Relaxed crystal structures

GeNbO4 (R-3m), relaxed in r2SCAN:
{"group": "R-3m", "cell": {"a": 2.979, "c": 28.533}, "sites": [["Ge", "3a", 0, 0, 0], ["Nb", "3b", 0, 0, 0.5], ["O", "6c", 0, 0, 0.1279], ["O", "6c", 0, 0, 0.3654]]}

GeNbO4 (C2/m), relaxed in r2SCAN:
{"group": "C2/m", "cell": {"a": 9.285, "b": 5.854, "c": 4.644, "beta": 90.63}, "sites": [["Nb", "4g", 0, 0.2698, 0], ["Ge", "4i", 0.2415, 0, 0.5079], ["O", "8j", 0.1544, 0.2537, 0.3097], ["O", "4i", 0.3838, 0, 0.2242], ["O", "4i", 0.1015, 0, 0.7898]]}

GeNbO4 (P21/c), relaxed in r2SCAN:
{"group": "P2_1/c", "cell": {"a": 11.213, "b": 5.085, "c": 5.481, "beta": 93.48}, "sites": [["Nb", "4e", 0.1184, -0.0079, 0.8244], ["Ge", "4e", 0.4006, 0.0843, 0.0214], ["O", "4e", 0.2769, 0.8877, 0.9256], ["O", "4e", 0.1498, 0.3068, 0.0665], ["O", "4e", 0.0517, 0.823, 0.161], ["O", "4e", 0.3881, 0.1312, 0.3374]]}

GeNbO4 (P1), relaxed in r2SCAN:
{"group": "P1", "cell": {"a": 5.464, "b": 5.355, "c": 11.807, "alpha": 88.29, "beta": 92.84, "gamma": 90.53}, "sites": [["Ge", "1a", 0, 0, 0], ["Ge", "1a", 0.4759, 0.5574, 0.4991], ["Ge", "1a", 0.5617, 0.4546, -0.0384], ["Ge", "1a", 0.9798, 0.2295, 0.4187], ["Nb", "1a", 0.3049, 0.2814, 0.2306], ["Nb", "1a", 0.7833, 0.7638, 0.2575], ["Nb", "1a", 0.767, 0.2687, 0.7387], ["Nb", "1a", 0.2364, 0.7884, 0.745], ["O", "1a", 0.1711, 0.2154, 0.0823], ["O", "1a", 0.8589, 0.8005, 0.0974], ["O", "1a", 0.7769, 0.1815, 0.9212], ["O", "1a", 0.1805, 0.8409, 0.9118], ["O", "1a", 0.3272, 0.3283, 0.4126], ["O", "1a", 0.6619, 0.7333, 0.411], ["O", "1a", 0.6739, 0.3925, 0.5942], ["O", "1a", 0.2758, 0.7011, 0.5842], ["O", "1a", 0.0533, 0.9944, 0.305], ["O", "1a", 0.5638, 0.0713, 0.2387], ["O", "1a", 0.4724, 0.5746, 0.2079], ["O", "1a", 0.9679, 0.4617, 0.2819], ["O", "1a", 0.9548, 0.9828, 0.705], ["O", "1a", 0.4701, 0.0349, 0.7435], ["O", "1a", 0.5311, 0.5305, 0.812], ["O", "1a", 0.038, 0.4671, 0.7667]]}

GeNbO4 (Cc), relaxed in r2SCAN:
{"group": "Cc", "cell": {"a": 21.675, "b": 4.814, "c": 5.48, "beta": 97.33}, "sites": [["Ge", "4a", -0.006, 0.3039, 0.215], ["Ge", "4a", -0.2509, 0.7247, 0.5031], ["Nb", "4a", -0.1325, 0.7509, 0.25], ["Nb", "4a", 0.1308, 0.7392, 0.2781], ["O", "4a", -0.2161, 0.081, 0.7592], ["O", "4a", 0.2211, 0.0707, 0.7869], ["O", "4a", -0.1711, 0.5719, 0.5727], ["O", "4a", 0.1751, 0.5748, 0.9766], ["O", "4a", -0.1061, 0.0492, 0.5036], ["O", "4a", 0.1114, 0.0471, 0.0336], ["O", "4a", -0.0542, 0.5713, 0.3974], ["O", "4a", 0.0562, 0.5685, 0.1682]]}

GeNbO4 (Cc), relaxed in r2SCAN:
{"group": "Cc", "cell": {"a": 22.641, "b": 4.902, "c": 5.56, "beta": 92.2}, "sites": [["Ge", "4a", 0.183, 0.6841, 0.356], ["Ge", "4a", -0.2067, 0.2991, 0.0411], ["Nb", "4a", -0.0658, 0.2425, -0.0831], ["Nb", "4a", 0.0547, 0.2568, 0.2987], ["O", "4a", -0.1438, 0.1094, -0.006], ["O", "4a", 0.1271, 0.4211, 0.2496], ["O", "4a", -0.086, 0.5558, 0.1567], ["O", "4a", 0.0721, -0.0443, 0.0646], ["O", "4a", -0.0318, 0.0684, 0.263], ["O", "4a", 0.0158, 0.4343, -0.033], ["O", "4a", -0.2123, 0.4408, 0.3285], ["O", "4a", -0.2707, 0.0901, 0.0561]]}

GeNbO4 (Pna21), relaxed in r2SCAN:
{"group": "Pna2_1", "cell": {"a": 5.595, "b": 4.709, "c": 21.529}, "sites": [["Ge", "4a", -0.0749, 0.5508, -0.006], ["Ge", "4a", 0.4282, -0.0235, -0.2489], ["Nb", "4a", 0.0522, 0.0131, -0.1331], ["Nb", "4a", -0.0918, -0.008, 0.1324], ["O", "4a", 0.5992, 0.2612, -0.2099], ["O", "4a", 0.352, 0.2785, 0.2202], ["O", "4a", 0.3719, 0.7992, -0.1724], ["O", "4a", 0.6056, 0.806, 0.1795], ["O", "4a", 0.3084, 0.2806, -0.1016], ["O", "4a", 0.6584, 0.2789, 0.1106], ["O", "4a", 0.1363, 0.8195, -0.0535], ["O", "4a", 0.8504, 0.8089, 0.059]]}

GeNbO4 (Pna21), no spin, relaxed in r2SCAN:
{"group": "Pna2_1", "cell": {"a": 5.595, "b": 4.709, "c": 21.529}, "sites": [["Ge", "4a", -0.075, 0.5509, -0.006], ["Ge", "4a", 0.4281, -0.0236, -0.2488], ["Nb", "4a", 0.0521, 0.0131, -0.1332], ["Nb", "4a", -0.0917, -0.0079, 0.1324], ["O", "4a", 0.5991, 0.2612, -0.2099], ["O", "4a", 0.3521, 0.2785, 0.2202], ["O", "4a", 0.3718, 0.7992, -0.1724], ["O", "4a", 0.6057, 0.806, 0.1795], ["O", "4a", 0.3082, 0.2806, -0.1016], ["O", "4a", 0.6586, 0.279, 0.1106], ["O", "4a", 0.1361, 0.8195, -0.0535], ["O", "4a", 0.8505, 0.8089, 0.059]]}

GeNb2O6 (Cc), no spin, relaxed in r2SCAN:
{"group": "Cc", "cell": {"a": 16.863, "b": 4.876, "c": 5.574, "beta": 89.99}, "sites": [["Ge", "4a", -0.008, 0.3105, 0.218], ["Nb", "4a", -0.1707, 0.7457, 0.3376], ["Nb", "4a", 0.1665, 0.7433, 0.1948], ["O", "4a", -0.2163, 0.5611, 0.6722], ["O", "4a", 0.2207, 0.5628, 0.8758], ["O", "4a", -0.1401, 0.0412, 0.5872], ["O", "4a", 0.1437, 0.0415, -0.0419], ["O", "4a", -0.0679, 0.577, 0.4234], ["O", "4a", 0.0707, 0.5748, 0.1424]]}

GeNbO4 (Cc), relaxed in r2SCAN:
{"group": "Cc", "cell": {"a": 65.53, "b": 4.785, "c": 5.48, "beta": 97.83}, "sites": [["Ge", "4a", -0.0021, 0.3033, 0.214], ["Ge", "4a", 0.1292, 0.8031, 0.4375], ["Ge", "4a", 0.2605, 0.3017, 0.6603], ["Ge", "4a", 0.3448, 0.7726, 0.4596], ["Ge", "4a", 0.3808, 0.7572, 0.2355], ["Ge", "4a", 0.4165, 0.7573, -0.0012], ["Nb", "4a", -0.0443, 0.7475, 0.2427], ["Nb", "4a", 0.0432, 0.738, 0.2632], ["Nb", "4a", 0.0864, 0.2403, 0.4862], ["Nb", "4a", 0.1745, 0.2378, 0.4849], ["Nb", "4a", 0.2178, 0.7403, 0.7081], ["Nb", "4a", 0.3055, 0.7391, 0.7261], ["O", "4a", -0.0576, 0.5732, 0.5615], ["O", "4a", 0.0574, 0.5678, 0.9669], ["O", "4a", -0.0358, 0.0484, 0.4978], ["O", "4a", 0.0372, 0.0481, 0.0248], ["O", "4a", -0.0186, 0.5692, 0.3942], ["O", "4a", 0.0178, 0.5742, 0.1665], ["O", "4a", 0.0738, 0.0675, 0.798], ["O", "4a", 0.1888, 0.0674, 0.1888], ["O", "4a", 0.0939, 0.5465, 0.7378], ["O", "4a", 0.1685, 0.5471, 0.2456], ["O", "4a", 0.1131, 0.0746, 0.6142], ["O", "4a", 0.1492, 0.0714, 0.3879], ["O", "4a", 0.2051, 0.5675, 0.0198], ["O", "4a", 0.3202, 0.5727, 0.4255], ["O", "4a", 0.2252, 0.0471, 0.9592], ["O", "4a", 0.2987, 0.0453, 0.4774], ["O", "4a", 0.2444, 0.5761, 0.8361], ["O", "4a", 0.2808, 0.5645, 0.6089], ["O", "4a", 0.3351, 0.0689, 0.2356], ["O", "4a", 0.3561, 0.423, 0.7124], ["O", "4a", 0.3711, 0.0685, 0.012], ["O", "4a", 0.3921, 0.4265, 0.4795], ["O", "4a", 0.4069, 0.0706, 0.7797], ["O", "4a", 0.428, 0.4253, 0.2463]]}

GeNbO4 (P1), relaxed in r2SCAN:
{"group": "P1", "cell": {"a": 34.477, "b": 4.892, "c": 5.595, "alpha": 89.67, "beta": 90.44, "gamma": 92.12}, "sites": [["Ge", "1a", 0.1166, 0.912, 0.16], ["Ge", "1a", 0.1745, 0.317, 0.4461], ["Ge", "1a", 0.1844, 0.8074, 0.797], ["Ge", "1a", 0.2467, 0.5214, 0.1285], ["Ge", "1a", 0.3049, 0.8933, 0.4501], ["Ge", "1a", 0.3143, 0.379, 0.7919], ["Ge", "1a", 0.3745, 0.2539, 0.2242], ["Ge", "1a", 0.395, 0.9414, 0.7787], ["Ge", "1a", -0.367, 0.8983, 0.2901], ["Ge", "1a", -0.3673, 0.5257, 0.7931], ["Ge", "1a", -0.1237, 0.4592, 0.2911], ["Ge", "1a", -0.1236, 0.0884, 0.7972], ["Nb", "1a", 0.0355, 0.0657, 0.8215], ["Nb", "1a", 0.0362, 0.5713, 0.3253], ["Nb", "1a", -0.0425, 1.0528, 0.1856], ["Nb", "1a", -0.0435, 0.5437, 0.6842], ["Nb", "1a", -0.2073, 0.495, 0.8224], ["Nb", "1a", -0.2071, 1.007, 0.3217], ["Nb", "1a", -0.2863, 0.4886, 0.1811], ["Nb", "1a", -0.2867, 0.9785, 0.682], ["Nb", "1a", -0.451, 0.9308, 0.8193], ["Nb", "1a", -0.4503, 0.4426, 0.319], ["Nb", "1a", -0.5302, 0.9205, 0.1767], ["Nb", "1a", -0.5301, 0.409, 0.6736], ["O", "1a", 0.0856, 0.9592, 0.9125], ["O", "1a", 0.0857, 0.7436, 0.3639], ["O", "1a", 0.0458, 0.3782, 0.0614], ["O", "1a", 0.048, 0.2762, 0.5615], ["O", "1a", 0.0114, 0.8801, 0.1541], ["O", "1a", 0.0124, 0.7486, 0.6541], ["O", "1a", -0.0191, 0.2385, 0.8496], ["O", "1a", -0.0202, 0.3682, 0.3516], ["O", "1a", -0.0561, 0.7487, 0.9395], ["O", "1a", -0.0561, 0.8381, 0.4413], ["O", "1a", -0.0919, 0.202, 0.0993], ["O", "1a", -0.0921, 0.3639, 0.6028], ["O", "1a", -0.1592, 0.3442, 0.8903], ["O", "1a", -0.1592, 0.1862, 0.3876], ["O", "1a", -0.1946, 0.7974, 0.0659], ["O", "1a", -0.1945, 0.7143, 0.566], ["O", "1a", -0.232, 0.3077, 0.1477], ["O", "1a", -0.2319, 0.1848, 0.6481], ["O", "1a", -0.2627, 0.6767, 0.8499], ["O", "1a", -0.2627, 0.7995, 0.3496], ["O", "1a", -0.2998, 0.1866, 0.9347], ["O", "1a", -0.2998, 0.2704, 0.4344], ["O", "1a", -0.3354, 0.64, 0.0972], ["O", "1a", -0.3356, 0.7996, 0.5982], ["O", "1a", -0.4028, 0.7802, 0.8875], ["O", "1a", -0.4027, 0.6253, 0.3842], ["O", "1a", -0.4375, 0.2317, 0.0658], ["O", "1a", -0.438, 0.1531, 0.5647], ["O", "1a", -0.4765, 0.7407, 0.1434], ["O", "1a", -0.4751, 0.6241, 0.6419], ["O", "1a", -0.5053, 0.118, 0.8532], ["O", "1a", -0.5062, 0.2303, 0.3461], ["O", "1a", -0.5444, 0.6314, 0.9202], ["O", "1a", -0.5441, 0.6967, 0.4228], ["O", "1a", -0.5814, 1.0612, 0.0894], ["O", "1a", -0.5754, 0.2035, 0.6088], ["O", "1a", 0.1314, 0.2119, 0.3027], ["O", "1a", 0.1549, 0.7328, 0.0451], ["O", "1a", 0.1836, 0.154, 0.7209], ["O", "1a", 0.1671, 0.6533, 0.5335], ["O", "1a", 0.212, 0.2878, 0.2434], ["O", "1a", 0.2299, 0.6937, 0.8732], ["O", "1a", 0.2605, 0.7647, 0.3389], ["O", "1a", 0.2853, 0.3263, 0.0446], ["O", "1a", 0.3154, 0.7267, 0.7227], ["O", "1a", 0.2929, 0.2212, 0.5444], ["O", "1a", 0.3458, 0.9183, 0.2737], ["O", "1a", 0.3593, 0.2534, 0.8767]]}

GeNbO4 (P1), no spin, relaxed in r2SCAN:
{"group": "P1", "cell": {"a": 34.449, "b": 4.893, "c": 5.604, "alpha": 89.79, "beta": 90.52, "gamma": 91.76}, "sites": [["Ge", "1a", 0.1166, 0.912, 0.16], ["Ge", "1a", 0.1747, 0.3138, 0.4486], ["Ge", "1a", 0.1846, 0.8055, 0.7998], ["Ge", "1a", 0.2466, 0.5199, 0.1327], ["Ge", "1a", 0.305, 0.8898, 0.4543], ["Ge", "1a", 0.3144, 0.3768, 0.797], ["Ge", "1a", 0.3742, 0.2502, 0.2303], ["Ge", "1a", 0.3948, 0.94, 0.7852], ["Ge", "1a", -0.3714, 0.8934, 0.2247], ["Ge", "1a", -0.3652, 0.5205, 0.7787], ["Ge", "1a", -0.1278, 0.4607, 0.2242], ["Ge", "1a", -0.1215, 0.0891, 0.7793], ["Nb", "1a", 0.0359, 0.0668, 0.8185], ["Nb", "1a", 0.0367, 0.5716, 0.3246], ["Nb", "1a", -0.0419, 0.0525, 0.1825], ["Nb", "1a", -0.0434, 0.543, 0.6789], ["Nb", "1a", -0.2074, 0.4967, 0.8204], ["Nb", "1a", -0.2063, 0.0075, 0.3239], ["Nb", "1a", -0.2857, 0.4847, 0.1824], ["Nb", "1a", -0.2868, 0.974, 0.6789], ["Nb", "1a", -0.451, 0.9299, 0.8216], ["Nb", "1a", -0.4499, 0.4401, 0.3235], ["Nb", "1a", -0.5299, 0.9168, 0.1823], ["Nb", "1a", -0.5299, 0.4058, 0.6773], ["O", "1a", 0.0864, 0.959, 0.9108], ["O", "1a", 0.0864, 0.7442, 0.3647], ["O", "1a", 0.0469, 0.3779, 0.0626], ["O", "1a", 0.0488, 0.2775, 0.5608], ["O", "1a", 0.0119, 0.8809, 0.1532], ["O", "1a", 0.0136, 0.752, 0.6521], ["O", "1a", -0.018, 0.2425, 0.8496], ["O", "1a", -0.0197, 0.3697, 0.3502], ["O", "1a", -0.0554, 0.7542, 0.9351], ["O", "1a", -0.0556, 0.8406, 0.4379], ["O", "1a", -0.092, 0.1969, 0.0924], ["O", "1a", -0.0906, 0.3597, 0.6191], ["O", "1a", -0.1576, 0.3518, 0.9094], ["O", "1a", -0.1592, 0.1928, 0.3833], ["O", "1a", -0.194, 0.7938, 0.07], ["O", "1a", -0.1938, 0.7134, 0.5676], ["O", "1a", -0.2319, 0.3052, 0.1496], ["O", "1a", -0.2304, 0.1851, 0.6504], ["O", "1a", -0.2612, 0.6762, 0.853], ["O", "1a", -0.2628, 0.7964, 0.3522], ["O", "1a", -0.2992, 0.1875, 0.9327], ["O", "1a", -0.2993, 0.2682, 0.4351], ["O", "1a", -0.3356, 0.6291, 0.0932], ["O", "1a", -0.334, 0.7891, 0.6189], ["O", "1a", -0.4012, 0.7834, 0.9099], ["O", "1a", -0.4028, 0.6262, 0.3841], ["O", "1a", -0.4371, 0.2246, 0.0718], ["O", "1a", -0.4374, 0.1469, 0.5693], ["O", "1a", -0.4761, 0.7352, 0.1493], ["O", "1a", -0.474, 0.6185, 0.6493], ["O", "1a", -0.5044, 0.1118, 0.8577], ["O", "1a", -0.506, 0.2256, 0.352], ["O", "1a", -0.5435, 0.6267, 0.9261], ["O", "1a", -0.5433, 0.6943, 0.4299], ["O", "1a", -0.5809, 0.057, 0.0959], ["O", "1a", -0.5749, 0.2019, 0.6174], ["O", "1a", 0.132, 0.2115, 0.3028], ["O", "1a", 0.1559, 0.7341, 0.0494], ["O", "1a", 0.1845, 0.1516, 0.7222], ["O", "1a", 0.1679, 0.651, 0.5363], ["O", "1a", 0.2127, 0.285, 0.2482], ["O", "1a", 0.2305, 0.6922, 0.8769], ["O", "1a", 0.2609, 0.7626, 0.3434], ["O", "1a", 0.2862, 0.3279, 0.0513], ["O", "1a", 0.3166, 0.7233, 0.7251], ["O", "1a", 0.2934, 0.2183, 0.5497], ["O", "1a", 0.3462, 0.9159, 0.2791], ["O", "1a", 0.3596, 0.2494, 0.8828]]}

GeNbO4 (P1), relaxed in r2SCAN:
{"group": "P1", "cell": {"a": 11.284, "b": 4.749, "c": 5.458, "alpha": 89.9, "beta": 98.62, "gamma": 77.83}, "sites": [["Ge", "1a", -0.012, 0.31, 0.215], ["Ge", "1a", -0.0284, 0.7081, 0.685], ["Ge", "1a", -0.275, 0.8617, 0.2582], ["Ge", "1a", 0.2393, 0.6048, 0.2128], ["Nb", "1a", 0.4761, -0.0247, 0.484], ["Nb", "1a", 0.4895, 0.4686, -0.0103], ["Nb", "1a", -0.2639, 0.3467, 0.756], ["Nb", "1a", 0.2287, 0.103, 0.7163], ["O", "1a", -0.4549, 0.2902, 0.7058], ["O", "1a", -0.4467, 0.1356, 0.2084], ["O", "1a", 0.4225, 0.851, 0.769], ["O", "1a", 0.4151, 0.7059, 0.2646], ["O", "1a", -0.3545, 0.7303, 0.5271], ["O", "1a", -0.3552, 0.6119, 0.0481], ["O", "1a", 0.3225, 0.3923, 0.9444], ["O", "1a", 0.3243, 0.2736, 0.4256], ["O", "1a", -0.2378, 0.1416, 0.4791], ["O", "1a", -0.238, 0.0506, -0.0054], ["O", "1a", 0.2046, 0.9214, -0.0069], ["O", "1a", 0.2065, 0.8295, 0.4785], ["O", "1a", -0.1255, 0.6313, 0.358], ["O", "1a", -0.1191, 0.4746, 0.8523], ["O", "1a", 0.0961, 0.5157, 0.1184], ["O", "1a", 0.0833, 0.365, 0.6099]]}

NbO2 (I41/a), no spin, relaxed in r2SCAN:
{"group": "I4_1/a", "origin": 2, "cell": {"a": 13.728, "c": 5.99}, "sites": [["Nb", "16f", 0.114, 0.1244, 0.4736], ["Nb", "16f", 0.1345, 0.1249, 0.0295], ["O", "16f", 0.9873, 0.1258, -0.0102], ["O", "16f", 0.9742, 0.1243, 0.503], ["O", "16f", 0.2738, 0.125, 0.9985], ["O", "16f", 0.2629, 0.125, 0.5073]]}

GeNbO4 (C2/m), relaxed in r2SCAN+rVV10:
{"group": "C2/m", "cell": {"a": 9.264, "b": 5.847, "c": 4.634, "beta": 90.64}, "sites": [["Nb", "4g", 0, 0.2698, 0], ["Ge", "4i", 0.2414, 0, 0.5079], ["O", "8j", 0.1543, 0.2537, 0.3096], ["O", "4i", 0.3836, 0, 0.2245], ["O", "4i", 0.1016, 0, 0.7897]]}

GeNbO4 (Pc), relaxed in r2SCAN:
{"group": "Pc", "cell": {"a": 9.753, "b": 5.555, "c": 5.102, "beta": 88.13}, "sites": [["Ge", "2a", 0.48, 0.175, 0.27], ["Ge", "2a", -0.022, 0.1533, 0.2396], ["Nb", "2a", 0.2162, 0.6836, 0.2024], ["Nb", "2a", 0.7396, 0.6862, 0.2784], ["O", "2a", 0.098, 0.3675, 0.3759], ["O", "2a", 0.8574, 0.3656, 0.1016], ["O", "2a", 0.0821, 0.1065, 0.9067], ["O", "2a", 0.8765, 0.1085, 0.5727], ["O", "2a", 0.3085, 0.4205, -0.004], ["O", "2a", 0.6449, 0.4215, 0.4837], ["O", "2a", 0.3544, 0.1009, 0.5895], ["O", "2a", 0.6098, 0.0876, 0.8757]]}

GeNbO4 (P-1), relaxed in r2SCAN:
{"group": "P-1", "cell": {"a": 5.539, "b": 7.657, "c": 9.198, "alpha": 74.03, "beta": 81.36, "gamma": 88.28}, "sites": [["Ge", "2i", 0.1592, 0.1756, 0.0018], ["Ge", "2i", 0.3007, 0.9209, 0.3178], ["Nb", "2i", 0.2258, 0.7653, 0.7178], ["Nb", "2i", 0.3048, 0.554, 0.1359], ["O", "2i", 0.0169, 0.4438, 0.2396], ["O", "2i", 0.1023, 0.0841, 0.2267], ["O", "2i", 0.1505, 0.7122, 0.9579], ["O", "2i", 0.1823, 0.8287, 0.5084], ["O", "2i", 0.3251, 0.7503, 0.2241], ["O", "2i", 0.3572, 0.3694, 0.0084], ["O", "2i", 0.4157, 0.9794, 0.6989], ["O", "2i", 0.4847, 0.6111, 0.726]]}
